Relaxed structures from a DFT study of an adlayer of atomic Cl on Mo/Si-terminated tetragonal MoSi2(110)

They can include metastable forms and reference structures, such as a clean host or a free molecule. Learned potentials proposed many of the starting structures, and made any amorphous part.

A slab (ClMo28Si56), relaxed in rev-vdW-DF2 with the first 42 atoms held:
85
Lattice="12.0174 0 0 -6.0044 10.4182 0 0 0 22.5" pbc="T T F"
Si 10.746 0.245 6
Mo 8.155 0.744 6
Si 5.564 1.243 6
Si 3.021 1.733 6
Mo 0.43 2.232 6
Si 9.857 2.732 6
Si 7.314 3.222 6
Mo 4.723 3.721 6
Si 2.132 4.22 6
Si -0.411 4.71 6
Mo -3.002 5.209 6
Si 6.424 5.708 6
Si 3.881 6.198 6
Mo 1.29 6.697 6
Si -1.301 7.197 6
Si -3.844 7.686 6
Mo 5.583 8.186 6
Si 2.992 8.685 6
Si 0.449 9.175 6
Mo -2.142 9.674 6
Si -4.733 10.173 6
Mo 0 0 8.274
Si 9.426 0.499 8.274
Si 6.884 0.989 8.274
Mo 4.293 1.488 8.274
Si 1.702 1.988 8.274
Si -0.841 2.477 8.274
Mo 8.585 2.977 8.274
Si 5.994 3.476 8.274
Si 3.451 3.966 8.274
Mo 0.86 4.465 8.274
Si -1.731 4.964 8.274
Si 7.744 5.454 8.274
Mo 5.153 5.953 8.274
Si 2.562 6.452 8.274
Si 0.019 6.942 8.274
Mo -2.572 7.441 8.274
Si 6.854 7.941 8.274
Si 4.312 8.431 8.274
Mo 1.721 8.93 8.274
Si -0.871 9.429 8.274
Si -3.413 9.919 8.274
Mo 8.159 0.762 10.531
Mo 0.43 2.233 10.522
Mo 4.723 3.72 10.522
Mo 9.011 5.191 10.531
Mo 1.29 6.695 10.517
Mo 5.583 8.186 10.516
Mo -2.142 9.676 10.517
Si 10.747 0.244 10.561
Si 5.561 1.242 10.562
Si 3.019 1.733 10.573
Si 9.854 2.732 10.588
Si 7.316 3.221 10.588
Si 2.134 4.22 10.574
Si -0.409 4.711 10.561
Si 6.423 5.709 10.561
Si 3.88 6.198 10.569
Si -1.3 7.199 10.564
Si -3.844 7.689 10.563
Si 2.992 8.682 10.563
Si 0.449 9.173 10.564
Si -4.732 10.174 10.569
Mo 12.009 0.001 12.715
Mo 4.298 1.481 12.718
Mo 0.854 4.472 12.718
Mo 5.16 5.951 12.715
Mo -2.576 7.436 12.71
Mo 1.724 8.935 12.71
Si 9.413 0.451 12.809
Si 6.881 0.943 12.804
Si 1.675 1.992 12.849
Si -0.795 2.474 12.813
Si 5.948 3.479 12.813
Si 3.477 3.96 12.849
Si -1.729 5.01 12.804
Si 7.756 5.502 12.809
Si 2.541 6.45 12.825
Si 0.043 6.946 12.83
Si 6.834 7.948 12.829
Si 4.331 8.423 12.829
Si -0.895 9.426 12.83
Si -3.393 9.921 12.825
Mo 8.585 2.976 12.866
Cl 8.585 2.978 15.245

A slab (ClMo28Si56), relaxed in rev-vdW-DF2 with the first 42 atoms held:
85
Lattice="12.0174 0 0 -6.0044 10.4182 0 0 0 22.5" pbc="T T F"
Si 10.746 0.245 6
Mo 8.155 0.744 6
Si 5.564 1.243 6
Si 3.021 1.733 6
Mo 0.43 2.232 6
Si 9.857 2.732 6
Si 7.314 3.222 6
Mo 4.723 3.721 6
Si 2.132 4.22 6
Si -0.411 4.71 6
Mo -3.002 5.209 6
Si 6.424 5.708 6
Si 3.881 6.198 6
Mo 1.29 6.697 6
Si -1.301 7.197 6
Si -3.844 7.686 6
Mo 5.583 8.186 6
Si 2.992 8.685 6
Si 0.449 9.175 6
Mo -2.142 9.674 6
Si -4.733 10.173 6
Mo 0 0 8.274
Si 9.426 0.499 8.274
Si 6.884 0.989 8.274
Mo 4.293 1.488 8.274
Si 1.702 1.988 8.274
Si -0.841 2.477 8.274
Mo 8.585 2.977 8.274
Si 5.994 3.476 8.274
Si 3.451 3.966 8.274
Mo 0.86 4.465 8.274
Si -1.731 4.964 8.274
Si 7.744 5.454 8.274
Mo 5.153 5.953 8.274
Si 2.562 6.452 8.274
Si 0.019 6.942 8.274
Mo -2.572 7.441 8.274
Si 6.854 7.941 8.274
Si 4.312 8.431 8.274
Mo 1.721 8.93 8.274
Si -0.871 9.429 8.274
Si -3.413 9.919 8.274
Mo 8.151 0.726 10.53
Mo 0.429 2.23 10.516
Mo 4.723 3.721 10.515
Mo -3.002 5.212 10.517
Mo 1.294 6.715 10.53
Mo 5.583 8.187 10.522
Mo -2.142 9.673 10.522
Si 10.749 0.246 10.561
Si 5.562 1.245 10.561
Si 3.02 1.733 10.569
Si 9.857 2.734 10.564
Si 7.313 3.225 10.563
Si 2.132 4.217 10.563
Si -0.412 4.708 10.564
Si 6.425 5.709 10.569
Si 3.883 6.197 10.561
Si -1.303 7.196 10.561
Si -3.846 7.686 10.573
Si 2.99 8.685 10.587
Si 0.451 9.175 10.587
Si -4.731 10.174 10.573
Mo 12.011 0.007 12.718
Mo 4.3 1.487 12.714
Mo 8.581 2.972 12.709
Mo 0.864 4.471 12.709
Mo 5.144 5.955 12.714
Mo -2.566 7.435 12.717
Si 9.429 0.547 12.803
Si 6.895 1.038 12.808
Si 1.681 1.985 12.825
Si -0.817 2.481 12.83
Si 5.974 3.484 12.829
Si 3.471 3.959 12.829
Si -1.754 4.961 12.83
Si 7.764 5.457 12.826
Si 2.55 6.404 12.808
Si 0.015 6.897 12.802
Si 6.828 7.946 12.85
Si 4.358 8.427 12.812
Si -0.916 9.433 12.813
Si -3.388 9.914 12.849
Mo 1.72 8.93 12.865
Cl 1.719 8.93 15.243

A slab (Cl4Mo28Si56), relaxed in rev-vdW-DF2 with the first 42 atoms held:
88
Lattice="12.0174 0 0 -6.0044 10.4182 0 0 0 22.5" pbc="T T F"
Si 10.746 0.245 6
Mo 8.155 0.744 6
Si 5.564 1.243 6
Si 3.021 1.733 6
Mo 0.43 2.232 6
Si 9.857 2.732 6
Si 7.314 3.222 6
Mo 4.723 3.721 6
Si 2.132 4.22 6
Si -0.411 4.71 6
Mo -3.002 5.209 6
Si 6.424 5.708 6
Si 3.881 6.198 6
Mo 1.29 6.697 6
Si -1.301 7.197 6
Si -3.844 7.686 6
Mo 5.583 8.186 6
Si 2.992 8.685 6
Si 0.449 9.175 6
Mo -2.142 9.674 6
Si -4.733 10.173 6
Mo 0 0 8.274
Si 9.426 0.499 8.274
Si 6.884 0.989 8.274
Mo 4.293 1.488 8.274
Si 1.702 1.988 8.274
Si -0.841 2.477 8.274
Mo 8.585 2.977 8.274
Si 5.994 3.476 8.274
Si 3.451 3.966 8.274
Mo 0.86 4.465 8.274
Si -1.731 4.964 8.274
Si 7.744 5.454 8.274
Mo 5.153 5.953 8.274
Si 2.562 6.452 8.274
Si 0.019 6.942 8.274
Mo -2.572 7.441 8.274
Si 6.854 7.941 8.274
Si 4.312 8.431 8.274
Mo 1.721 8.93 8.274
Si -0.871 9.429 8.274
Si -3.413 9.919 8.274
Mo 8.159 0.764 10.525
Mo 0.434 2.252 10.528
Mo 4.726 3.74 10.535
Mo -3.002 5.209 10.535
Mo 1.288 6.678 10.535
Mo 5.58 8.166 10.528
Mo -2.145 9.653 10.525
Si 10.747 0.244 10.553
Si 5.563 1.242 10.554
Si 3.023 1.73 10.556
Si 9.856 2.732 10.573
Si 7.314 3.223 10.575
Si 2.132 4.22 10.583
Si -0.403 4.709 10.571
Si 6.417 5.709 10.571
Si 3.882 6.198 10.583
Si -1.3 7.195 10.575
Si -3.842 7.685 10.573
Si 2.991 8.687 10.556
Si 0.451 9.176 10.554
Si -4.733 10.174 10.553
Mo 0.001 0 12.695
Mo 4.292 1.482 12.697
Mo 1.724 8.936 12.697
Si 9.406 0.468 12.82
Si 6.897 0.95 12.819
Si 1.686 1.954 12.831
Si -0.821 2.428 12.799
Mo 8.592 2.992 12.838
Si 5.96 3.426 12.816
Si 3.47 3.931 12.821
Mo 0.851 4.465 12.843
Si -1.73 4.962 12.779
Si 7.745 5.455 12.78
Mo 5.165 5.952 12.843
Si 2.545 6.486 12.82
Si 0.055 6.992 12.817
Mo -2.577 7.426 12.838
Si 6.836 7.989 12.799
Si 4.329 8.464 12.831
Si -0.882 9.467 12.819
Si -3.391 9.95 12.821
Cl 8.617 2.996 15.211
Cl 0.817 4.464 15.216
Cl 5.198 5.954 15.216
Cl -2.602 7.422 15.212

A slab (Cl4Mo28Si56), relaxed in rev-vdW-DF2 with the first 42 atoms held:
88
Lattice="12.0174 0 0 -6.0044 10.4182 0 0 0 22.5" pbc="T T F"
Si 10.746 0.245 6
Mo 8.155 0.744 6
Si 5.564 1.243 6
Si 3.021 1.733 6
Mo 0.43 2.232 6
Si 9.857 2.732 6
Si 7.314 3.222 6
Mo 4.723 3.721 6
Si 2.132 4.22 6
Si -0.411 4.71 6
Mo -3.002 5.209 6
Si 6.424 5.708 6
Si 3.881 6.198 6
Mo 1.29 6.697 6
Si -1.301 7.197 6
Si -3.844 7.686 6
Mo 5.583 8.186 6
Si 2.992 8.685 6
Si 0.449 9.175 6
Mo -2.142 9.674 6
Si -4.733 10.173 6
Mo 0 0 8.274
Si 9.426 0.499 8.274
Si 6.884 0.989 8.274
Mo 4.293 1.488 8.274
Si 1.702 1.988 8.274
Si -0.841 2.477 8.274
Mo 8.585 2.977 8.274
Si 5.994 3.476 8.274
Si 3.451 3.966 8.274
Mo 0.86 4.465 8.274
Si -1.731 4.964 8.274
Si 7.744 5.454 8.274
Mo 5.153 5.953 8.274
Si 2.562 6.452 8.274
Si 0.019 6.942 8.274
Mo -2.572 7.441 8.274
Si 6.854 7.941 8.274
Si 4.312 8.431 8.274
Mo 1.721 8.93 8.274
Si -0.871 9.429 8.274
Si -3.413 9.919 8.274
Mo 8.159 0.763 10.534
Mo 0.428 2.218 10.532
Mo 4.718 3.698 10.535
Mo 9.003 5.187 10.516
Si 6.419 5.707 10.549
Mo 1.289 6.7 10.522
Si -1.305 7.194 10.548
Si -3.847 7.683 10.547
Mo 5.592 8.208 10.516
Mo -2.139 9.689 10.534
Si 10.749 0.248 10.576
Si 5.56 1.24 10.581
Si 3.025 1.731 10.579
Si 9.856 2.733 10.579
Si 7.312 3.217 10.578
Si 2.133 4.231 10.569
Si -0.411 4.711 10.553
Si 3.882 6.203 10.553
Si 2.981 8.688 10.567
Si 0.447 9.173 10.579
Si -4.73 10.175 10.579
Mo 0.852 4.47 12.707
Mo 5.151 5.959 12.691
Mo -2.59 7.417 12.688
Mo 1.745 8.941 12.747
Mo 0.01 0.001 12.842
Si 9.413 0.459 12.811
Si 6.894 0.925 12.805
Si 1.69 2.026 12.797
Si -0.818 2.506 12.806
Mo 8.577 2.975 12.843
Si 5.973 3.514 12.801
Si 3.465 3.998 12.847
Si -1.747 4.986 12.799
Si 7.749 5.477 12.812
Si -0.025 6.902 12.79
Si 6.841 7.907 12.815
Si 4.332 8.392 12.758
Si -0.886 9.357 12.848
Si -3.381 9.865 12.811
Mo 4.297 1.48 12.853
Si 2.578 6.399 12.963
Cl 2.188 7.572 14.933
Cl 4.329 1.463 15.228
Cl 8.539 2.938 15.215
Cl 6.014 10.386 15.214

A slab (Cl4Mo28Si56), relaxed in rev-vdW-DF2 with the first 42 atoms held:
88
Lattice="12.0174 0 0 -6.0044 10.4182 0 0 0 22.5" pbc="T T F"
Si 10.746 0.245 6
Mo 8.155 0.744 6
Si 5.564 1.243 6
Si 3.021 1.733 6
Mo 0.43 2.232 6
Si 9.857 2.732 6
Si 7.314 3.222 6
Mo 4.723 3.721 6
Si 2.132 4.22 6
Si -0.411 4.71 6
Mo -3.002 5.209 6
Si 6.424 5.708 6
Si 3.881 6.198 6
Mo 1.29 6.697 6
Si -1.301 7.197 6
Si -3.844 7.686 6
Mo 5.583 8.186 6
Si 2.992 8.685 6
Si 0.449 9.175 6
Mo -2.142 9.674 6
Si -4.733 10.173 6
Mo 0 0 8.274
Si 9.426 0.499 8.274
Si 6.884 0.989 8.274
Mo 4.293 1.488 8.274
Si 1.702 1.988 8.274
Si -0.841 2.477 8.274
Mo 8.585 2.977 8.274
Si 5.994 3.476 8.274
Si 3.451 3.966 8.274
Mo 0.86 4.465 8.274
Si -1.731 4.964 8.274
Si 7.744 5.454 8.274
Mo 5.153 5.953 8.274
Si 2.562 6.452 8.274
Si 0.019 6.942 8.274
Mo -2.572 7.441 8.274
Si 6.854 7.941 8.274
Si 4.312 8.431 8.274
Mo 1.721 8.93 8.274
Si -0.871 9.429 8.274
Si -3.413 9.919 8.274
Mo 8.154 0.744 10.53
Mo 0.426 2.211 10.532
Mo 4.726 3.736 10.53
Mo 9.012 5.194 10.53
Mo 1.294 6.718 10.532
Mo 5.584 8.186 10.53
Mo -2.142 9.674 10.52
Si 10.751 0.243 10.564
Si 5.558 1.244 10.553
Si 3.019 1.732 10.563
Si 9.857 2.732 10.577
Si 7.314 3.221 10.573
Si 2.129 4.221 10.556
Si -0.409 4.709 10.556
Si 6.425 5.708 10.573
Si 3.881 6.198 10.576
Si -1.298 7.198 10.563
Si -3.837 7.686 10.553
Si 2.986 8.687 10.564
Si 0.446 9.175 10.579
Si -4.73 10.172 10.579
Mo 4.296 1.492 12.706
Mo 0.86 4.464 12.699
Mo -2.575 7.438 12.706
Si 9.415 0.52 12.77
Si 6.867 0.977 12.798
Si 1.684 2.018 12.839
Si -0.794 2.513 12.813
Mo 8.576 2.958 12.837
Si 5.958 3.453 12.805
Si 3.462 3.923 12.832
Si -1.742 5.007 12.832
Si 7.78 5.477 12.806
Mo 5.16 5.972 12.835
Si 2.514 6.415 12.813
Si 0.036 6.91 12.84
Si 6.87 7.951 12.797
Si 4.321 8.409 12.768
Mo 1.744 8.949 12.834
Si -0.912 9.426 12.832
Si -3.372 9.922 12.832
Mo 5.989 10.397 12.834
Cl 8.576 2.965 15.212
Cl 5.158 5.964 15.211
Cl 1.83 8.933 15.207
Cl 5.906 10.404 15.207

A slab (Cl7Mo28Si56), relaxed in rev-vdW-DF2 with the first 42 atoms held:
91
Lattice="12.0174 0 0 -6.0044 10.4182 0 0 0 22.5" pbc="T T F"
Si 10.746 0.245 6
Mo 8.155 0.744 6
Si 5.564 1.243 6
Si 3.021 1.733 6
Mo 0.43 2.232 6
Si 9.857 2.732 6
Si 7.314 3.222 6
Mo 4.723 3.721 6
Si 2.132 4.22 6
Si -0.411 4.71 6
Mo -3.002 5.209 6
Si 6.424 5.708 6
Si 3.881 6.198 6
Mo 1.29 6.697 6
Si -1.301 7.197 6
Si -3.844 7.686 6
Mo 5.583 8.186 6
Si 2.992 8.685 6
Si 0.449 9.175 6
Mo -2.142 9.674 6
Si -4.733 10.173 6
Mo 0 0 8.274
Si 9.426 0.499 8.274
Si 6.884 0.989 8.274
Mo 4.293 1.488 8.274
Si 1.702 1.988 8.274
Si -0.841 2.477 8.274
Mo 8.585 2.977 8.274
Si 5.994 3.476 8.274
Si 3.451 3.966 8.274
Mo 0.86 4.465 8.274
Si -1.731 4.964 8.274
Si 7.744 5.454 8.274
Mo 5.153 5.953 8.274
Si 2.562 6.452 8.274
Si 0.019 6.942 8.274
Mo -2.572 7.441 8.274
Si 6.854 7.941 8.274
Si 4.312 8.431 8.274
Mo 1.721 8.93 8.274
Si -0.871 9.429 8.274
Si -3.413 9.919 8.274
Mo 8.154 0.745 10.538
Mo 0.43 2.234 10.538
Mo 4.722 3.722 10.538
Mo -3.003 5.21 10.538
Mo 1.29 6.699 10.538
Mo 5.582 8.187 10.538
Mo -2.143 9.675 10.538
Si 10.748 0.246 10.563
Si 5.561 1.246 10.563
Si 3.023 1.734 10.563
Si 9.854 2.734 10.563
Si 7.315 3.222 10.563
Si 2.129 4.222 10.563
Si -0.409 4.711 10.563
Si 6.421 5.71 10.563
Si 3.883 6.199 10.563
Si -1.304 7.199 10.563
Si -3.842 7.687 10.563
Si 2.989 8.687 10.563
Si 0.451 9.176 10.563
Si -4.736 10.175 10.563
Mo -0.002 0.004 12.824
Si 9.413 0.508 12.798
Si 6.894 0.989 12.799
Mo 4.29 1.492 12.824
Si 1.688 1.996 12.798
Si -0.831 2.477 12.799
Mo 8.583 2.98 12.824
Si 5.981 3.484 12.798
Si 3.461 3.965 12.799
Mo 0.858 4.468 12.824
Si -1.744 4.973 12.798
Si 7.754 5.454 12.799
Mo 5.15 5.957 12.824
Si 2.548 6.461 12.798
Si 0.029 6.942 12.799
Mo -2.574 7.445 12.824
Si 6.841 7.949 12.798
Si 4.322 8.43 12.799
Mo 1.718 8.933 12.824
Si -0.884 9.438 12.798
Si -3.403 9.918 12.799
Cl 12.013 0.005 15.198
Cl 4.289 1.493 15.198
Cl 8.581 2.981 15.198
Cl 0.857 4.47 15.198
Cl 5.149 5.958 15.198
Cl -2.575 7.447 15.198
Cl 1.717 8.934 15.198

A slab (Cl7Mo28Si56), relaxed in rev-vdW-DF2 with the first 42 atoms held:
91
Lattice="12.0174 0 0 -6.0044 10.4182 0 0 0 22.5" pbc="T T F"
Si 10.746 0.245 6
Mo 8.155 0.744 6
Si 5.564 1.243 6
Si 3.021 1.733 6
Mo 0.43 2.232 6
Si 9.857 2.732 6
Si 7.314 3.222 6
Mo 4.723 3.721 6
Si 2.132 4.22 6
Si -0.411 4.71 6
Mo -3.002 5.209 6
Si 6.424 5.708 6
Si 3.881 6.198 6
Mo 1.29 6.697 6
Si -1.301 7.197 6
Si -3.844 7.686 6
Mo 5.583 8.186 6
Si 2.992 8.685 6
Si 0.449 9.175 6
Mo -2.142 9.674 6
Si -4.733 10.173 6
Mo 0 0 8.274
Si 9.426 0.499 8.274
Si 6.884 0.989 8.274
Mo 4.293 1.488 8.274
Si 1.702 1.988 8.274
Si -0.841 2.477 8.274
Mo 8.585 2.977 8.274
Si 5.994 3.476 8.274
Si 3.451 3.966 8.274
Mo 0.86 4.465 8.274
Si -1.731 4.964 8.274
Si 7.744 5.454 8.274
Mo 5.153 5.953 8.274
Si 2.562 6.452 8.274
Si 0.019 6.942 8.274
Mo -2.572 7.441 8.274
Si 6.854 7.941 8.274
Si 4.312 8.431 8.274
Mo 1.721 8.93 8.274
Si -0.871 9.429 8.274
Si -3.413 9.919 8.274
Mo 8.157 0.761 10.534
Mo 0.428 2.234 10.534
Mo 4.721 3.716 10.537
Mo 9.006 5.191 10.526
Mo 1.294 6.685 10.527
Si -1.323 7.201 10.544
Mo 5.588 8.189 10.525
Mo -2.143 9.684 10.532
Si -4.738 10.176 10.542
Si 10.745 0.245 10.569
Si 5.56 1.23 10.584
Si 3.025 1.735 10.565
Si 9.853 2.731 10.566
Si 7.313 3.217 10.567
Si 2.133 4.232 10.575
Si -0.413 4.71 10.569
Si 6.423 5.704 10.566
Si 3.881 6.202 10.569
Si -3.849 7.682 10.557
Si 2.979 8.688 10.558
Si 0.445 9.172 10.57
Si -0.004 6.936 12.698
Mo -2.572 7.416 12.73
Mo 1.741 8.939 12.734
Si -3.431 9.929 12.73
Mo 0.005 0.002 12.83
Si 9.4 0.47 12.824
Si 6.902 0.942 12.826
Mo 4.287 1.499 12.833
Si 1.686 2.005 12.785
Si -0.845 2.474 12.778
Mo 8.581 2.97 12.823
Si 5.996 3.468 12.784
Si 3.466 3.971 12.801
Mo 0.848 4.455 12.826
Si -1.761 4.987 12.812
Si 7.78 5.48 12.828
Mo 5.168 5.95 12.805
Si 6.869 7.937 12.807
Si 4.344 8.415 12.758
Si 2.593 6.452 12.983
Si -0.825 9.406 13.011
Cl 2.158 7.619 14.921
Cl -1.682 8.474 14.936
Cl 11.967 0.05 15.199
Cl 4.261 1.515 15.211
Cl 8.592 2.983 15.195
Cl 0.757 4.454 15.2
Cl 5.322 5.853 15.192

A slab (Cl7Mo28Si56), relaxed in rev-vdW-DF2 with the first 42 atoms held:
91
Lattice="12.0174 0 0 -6.0044 10.4182 0 0 0 22.5" pbc="T T F"
Si 10.746 0.245 6
Mo 8.155 0.744 6
Si 5.564 1.243 6
Si 3.021 1.733 6
Mo 0.43 2.232 6
Si 9.857 2.732 6
Si 7.314 3.222 6
Mo 4.723 3.721 6
Si 2.132 4.22 6
Si -0.411 4.71 6
Mo -3.002 5.209 6
Si 6.424 5.708 6
Si 3.881 6.198 6
Mo 1.29 6.697 6
Si -1.301 7.197 6
Si -3.844 7.686 6
Mo 5.583 8.186 6
Si 2.992 8.685 6
Si 0.449 9.175 6
Mo -2.142 9.674 6
Si -4.733 10.173 6
Mo 0 0 8.274
Si 9.426 0.499 8.274
Si 6.884 0.989 8.274
Mo 4.293 1.488 8.274
Si 1.702 1.988 8.274
Si -0.841 2.477 8.274
Mo 8.585 2.977 8.274
Si 5.994 3.476 8.274
Si 3.451 3.966 8.274
Mo 0.86 4.465 8.274
Si -1.731 4.964 8.274
Si 7.744 5.454 8.274
Mo 5.153 5.953 8.274
Si 2.562 6.452 8.274
Si 0.019 6.942 8.274
Mo -2.572 7.441 8.274
Si 6.854 7.941 8.274
Si 4.312 8.431 8.274
Mo 1.721 8.93 8.274
Si -0.871 9.429 8.274
Si -3.413 9.919 8.274
Mo 8.153 0.743 10.537
Mo 0.427 2.235 10.534
Mo 4.722 3.72 10.535
Mo 9.009 5.191 10.533
Mo 1.295 6.695 10.524
Mo 5.584 8.19 10.536
Mo -2.14 9.686 10.542
Si -4.74 10.178 10.543
Si 10.747 0.246 10.565
Si 5.558 1.232 10.58
Si 3.023 1.736 10.567
Si 9.852 2.73 10.565
Si 7.314 3.218 10.564
Si 2.131 4.222 10.558
Si -0.416 4.714 10.568
Si 6.427 5.708 10.569
Si 3.886 6.199 10.56
Si -1.317 7.199 10.56
Si -3.846 7.683 10.563
Si 2.992 8.687 10.563
Si 0.447 9.17 10.572
Mo -2.569 7.425 12.737
Si -3.445 9.947 12.738
Mo -0.002 0.023 12.832
Si 9.409 0.512 12.797
Si 6.89 0.988 12.806
Mo 4.286 1.51 12.831
Si 1.682 2.013 12.791
Si -0.832 2.499 12.787
Mo 8.577 2.959 12.822
Si 5.992 3.488 12.789
Si 3.463 3.971 12.792
Mo 0.865 4.478 12.814
Si -1.752 5.006 12.827
Si 7.782 5.49 12.825
Mo 5.151 5.959 12.821
Si 2.556 6.461 12.78
Si 0.043 6.951 12.757
Si 6.862 7.946 12.827
Si 4.35 8.43 12.798
Mo 1.739 8.926 12.812
Si -0.846 9.415 12.985
Cl -1.713 8.517 14.921
Cl 11.934 0.062 15.202
Cl 4.255 1.532 15.204
Cl 8.593 3.038 15.197
Cl 0.86 4.496 15.192
Cl 5.13 5.913 15.198
Cl 1.869 8.937 15.193

A slab (Cl7Mo28Si56), relaxed in rev-vdW-DF2 with the first 42 atoms held:
91
Lattice="12.0174 0 0 -6.0044 10.4182 0 0 0 22.5" pbc="T T F"
Si 10.746 0.245 6
Mo 8.155 0.744 6
Si 5.564 1.243 6
Si 3.021 1.733 6
Mo 0.43 2.232 6
Si 9.857 2.732 6
Si 7.314 3.222 6
Mo 4.723 3.721 6
Si 2.132 4.22 6
Si -0.411 4.71 6
Mo -3.002 5.209 6
Si 6.424 5.708 6
Si 3.881 6.198 6
Mo 1.29 6.697 6
Si -1.301 7.197 6
Si -3.844 7.686 6
Mo 5.583 8.186 6
Si 2.992 8.685 6
Si 0.449 9.175 6
Mo -2.142 9.674 6
Si -4.733 10.173 6
Mo 0 0 8.274
Si 9.426 0.499 8.274
Si 6.884 0.989 8.274
Mo 4.293 1.488 8.274
Si 1.702 1.988 8.274
Si -0.841 2.477 8.274
Mo 8.585 2.977 8.274
Si 5.994 3.476 8.274
Si 3.451 3.966 8.274
Mo 0.86 4.465 8.274
Si -1.731 4.964 8.274
Si 7.744 5.454 8.274
Mo 5.153 5.953 8.274
Si 2.562 6.452 8.274
Si 0.019 6.942 8.274
Mo -2.572 7.441 8.274
Si 6.854 7.941 8.274
Si 4.312 8.431 8.274
Mo 1.721 8.93 8.274
Si -0.871 9.429 8.274
Si -3.413 9.919 8.274
Mo 8.158 0.744 10.528
Mo 0.427 2.214 10.533
Mo 4.727 3.719 10.523
Mo 9.014 5.196 10.529
Mo 1.295 6.712 10.542
Si -1.306 7.198 10.548
Mo 5.577 8.186 10.524
Si 0.459 9.176 10.547
Mo -2.143 9.69 10.538
Si 10.75 0.246 10.562
Si 5.564 1.249 10.563
Si 3.017 1.728 10.586
Si 9.862 2.735 10.569
Si 7.32 3.224 10.559
Si 2.115 4.22 10.56
Si -0.415 4.708 10.566
Si 6.429 5.712 10.568
Si 3.876 6.194 10.569
Si -3.832 7.685 10.559
Si 2.986 8.677 10.577
Si -4.733 10.169 10.571
Mo 0.862 4.448 12.735
Mo -2.581 7.45 12.736
Si -0.833 9.464 12.73
Si 9.425 0.533 12.789
Si 6.914 1.016 12.786
Mo 4.324 1.522 12.823
Si 1.68 2.031 12.839
Si -0.808 2.529 12.813
Mo 8.585 2.979 12.822
Si 6.004 3.513 12.767
Si 3.473 3.974 12.758
Si -1.732 5.024 12.843
Si 7.795 5.498 12.828
Mo 5.162 5.964 12.805
Si -0.024 6.983 12.77
Si 6.839 7.966 12.758
Si 4.324 8.434 12.783
Mo 1.729 8.968 12.842
Mo 5.991 10.41 12.807
Si 2.569 6.444 12.966
Si -3.435 9.953 12.959
Cl 1.704 5.542 14.923
Cl -2.956 8.79 14.905
Cl 11.87 0.125 15.188
Cl 4.398 1.557 15.199
Cl 8.572 3.005 15.194
Cl 5.294 5.973 15.186
Cl 1.797 9.011 15.209

A slab (Cl9Mo28Si56), relaxed in rev-vdW-DF2 with the first 42 atoms held:
93
Lattice="12.0174 0 0 -6.0044 10.4182 0 0 0 22.5" pbc="T T F"
Si 10.746 0.245 6
Mo 8.155 0.744 6
Si 5.564 1.243 6
Si 3.021 1.733 6
Mo 0.43 2.232 6
Si 9.857 2.732 6
Si 7.314 3.222 6
Mo 4.723 3.721 6
Si 2.132 4.22 6
Si -0.411 4.71 6
Mo -3.002 5.209 6
Si 6.424 5.708 6
Si 3.881 6.198 6
Mo 1.29 6.697 6
Si -1.301 7.197 6
Si -3.844 7.686 6
Mo 5.583 8.186 6
Si 2.992 8.685 6
Si 0.449 9.175 6
Mo -2.142 9.674 6
Si -4.733 10.173 6
Mo 0 0 8.274
Si 9.426 0.499 8.274
Si 6.884 0.989 8.274
Mo 4.293 1.488 8.274
Si 1.702 1.988 8.274
Si -0.841 2.477 8.274
Mo 8.585 2.977 8.274
Si 5.994 3.476 8.274
Si 3.451 3.966 8.274
Mo 0.86 4.465 8.274
Si -1.731 4.964 8.274
Si 7.744 5.454 8.274
Mo 5.153 5.953 8.274
Si 2.562 6.452 8.274
Si 0.019 6.942 8.274
Mo -2.572 7.441 8.274
Si 6.854 7.941 8.274
Si 4.312 8.431 8.274
Mo 1.721 8.93 8.274
Si -0.871 9.429 8.274
Si -3.413 9.919 8.274
Mo 8.162 0.748 10.517
Si 5.57 1.245 10.549
Si 3.025 1.723 10.547
Mo 4.716 3.714 10.516
Mo -2.998 5.211 10.542
Si 6.417 5.707 10.538
Si 3.873 6.188 10.543
Mo 1.298 6.711 10.547
Mo 5.577 8.177 10.52
Si 0.456 9.181 10.543
Mo -2.144 9.679 10.541
Si 10.75 0.249 10.566
Mo 0.428 2.225 10.564
Si 9.86 2.748 10.562
Si 7.31 3.221 10.551
Si 2.115 4.214 10.59
Si -0.39 4.718 10.584
Si -1.321 7.208 10.569
Si -3.834 7.681 10.581
Si 2.994 8.684 10.559
Si -4.736 10.163 10.557
Si 7.689 5.464 12.747
Si -0.019 6.981 12.73
Si -0.815 9.459 12.743
Si 9.406 0.514 12.796
Si 6.918 1.004 12.765
Mo 4.334 1.487 12.798
Si 1.777 1.966 12.763
Mo 8.555 2.986 12.777
Si 5.97 3.474 12.77
Si 3.486 3.943 12.784
Mo 0.862 4.476 12.829
Mo 5.148 5.934 12.773
Si 6.821 7.926 12.764
Si 4.319 8.426 12.775
Mo 1.732 8.975 12.805
Mo 5.998 10.369 12.784
Si -0.909 2.431 12.917
Si -1.71 4.939 12.872
Si 2.619 6.477 12.89
Mo -2.582 7.453 12.855
Si -3.45 9.951 12.903
Cl -0.04 3.137 14.865
Cl 1.863 5.721 14.868
Cl -2.097 5.942 14.883
Cl -3.047 8.965 14.883
Cl 4.518 1.499 15.177
Cl 8.336 2.974 15.163
Cl 5.34 6.013 15.164
Cl 1.744 9.029 15.182
Cl 5.802 10.319 15.18
